Relaxed surfaces of GaZr4N3 (P63/mmc)

Miller indices refer to the conventional cell with roughly a = 3.3 Å, c = 24.7 Å. A slab's termination, or an adsorbate's site, needn't be the most stable one. Unless it was free, the lattice is the bulk crystal's, which may come from another functional.

A (0001) slab (2 Ga, 6 N and 8 Zr atoms), relaxed in RPBE with the first 11 atoms held:
16
Lattice="3.2707 0 0 -1.6354 2.8325 0 0 0 37.6269" pbc="T T F"
N 0 0 11.442
Zr 1.635 0.944 12.816
N 0 1.888 14.106
Zr 0 0 15.385
Ga 1.635 0.944 17.671
Zr 0 0 19.956
N 0 1.888 21.235
Zr 1.635 0.944 22.526
N 0 0 23.899
Zr 0 1.888 25.272
N 1.635 0.944 26.563
Zr 0 0 7.514
N 1.635 0.944 8.782
Zr 0 1.888 10.066
Zr 0 0 27.845
Ga 0 1.888 30.133

A (0001) slab with CO added as an adsorbate (1 C, 6 Ga, 18 N, 1 O and 24 Zr atoms), relaxed in RPBE with the first 39 atoms held:
50
Lattice="0 5.665 0 -4.9061 2.8325 0 0 0 37.6269" pbc="T T F"
Ga -3.271 1.888 6.244
Ga 0 1.888 6.244
Ga -1.635 4.721 6.244
Zr 0 0 8.532
Zr -1.635 2.833 8.532
Zr -3.271 5.665 8.532
N -1.635 0.944 9.814
N -3.271 3.777 9.814
N 0 3.777 9.814
Zr -3.271 1.888 11.105
Zr 0 1.888 11.105
Zr -1.635 4.721 11.105
N 0 0 12.478
N -1.635 2.833 12.478
N -3.271 5.665 12.478
Zr -1.635 0.944 13.851
Zr -3.271 3.777 13.851
Zr 0 3.777 13.851
N -3.271 1.888 15.142
N 0 1.888 15.142
N -1.635 4.721 15.142
Zr 0 0 16.421
Zr -1.635 2.833 16.421
Zr -3.271 5.665 16.421
Ga -1.635 0.944 18.706
Ga -3.271 3.777 18.706
Ga 0 3.777 18.706
Zr 0 0 20.992
Zr -1.635 2.833 20.992
Zr -3.271 5.665 20.992
N -3.271 1.888 22.271
N 0 1.888 22.271
N -1.635 4.721 22.271
Zr -1.635 0.944 23.561
Zr -3.271 3.777 23.561
Zr 0 3.777 23.561
N 0 0 24.935
N -1.635 2.833 24.935
N -3.271 5.665 24.935
Zr -4.899 4.721 26.293
Zr -1.643 4.721 26.293
Zr -3.271 7.529 26.257
N -1.669 0.966 27.592
N -3.271 3.745 27.581
N -4.873 6.631 27.592
Zr -4.856 2.829 28.884
Zr -1.686 2.829 28.883
Zr -3.272 5.797 28.988
C -3.271 7.477 30.237
O -3.271 3.131 30.547

A (0001) slab with CO added as an adsorbate (1 C, 6 Ga, 18 N, 1 O and 24 Zr atoms), relaxed in RPBE with the first 39 atoms held:
50
Lattice="0 5.665 0 -4.9061 2.8325 0 0 0 37.6269" pbc="T T F"
Ga -3.271 1.888 6.244
Ga 0 1.888 6.244
Ga -1.635 4.721 6.244
Zr 0 0 8.532
Zr -1.635 2.833 8.532
Zr -3.271 5.665 8.532
N -1.635 0.944 9.814
N -3.271 3.777 9.814
N 0 3.777 9.814
Zr -3.271 1.888 11.105
Zr 0 1.888 11.105
Zr -1.635 4.721 11.105
N 0 0 12.478
N -1.635 2.833 12.478
N -3.271 5.665 12.478
Zr -1.635 0.944 13.851
Zr -3.271 3.777 13.851
Zr 0 3.777 13.851
N -3.271 1.888 15.142
N 0 1.888 15.142
N -1.635 4.721 15.142
Zr 0 0 16.421
Zr -1.635 2.833 16.421
Zr -3.271 5.665 16.421
Ga -1.635 0.944 18.706
Ga -3.271 3.777 18.706
Ga 0 3.777 18.706
Zr 0 0 20.992
Zr -1.635 2.833 20.992
Zr -3.271 5.665 20.992
N -3.271 1.888 22.271
N 0 1.888 22.271
N -1.635 4.721 22.271
Zr -1.635 0.944 23.561
Zr -3.271 3.777 23.561
Zr 0 3.777 23.561
N 0 0 24.935
N -1.635 2.833 24.935
N -3.271 5.665 24.935
Zr -3.306 1.909 26.326
Zr -4.896 4.715 26.311
Zr -1.625 4.715 26.311
N -1.645 0.95 27.498
N -3.281 3.753 27.608
N -4.891 6.63 27.608
Zr -1.619 2.782 28.852
Zr -3.219 5.676 28.852
Zr -0.105 0.06 28.995
C -1.568 0.905 30.283
O -2.732 1.577 30.497
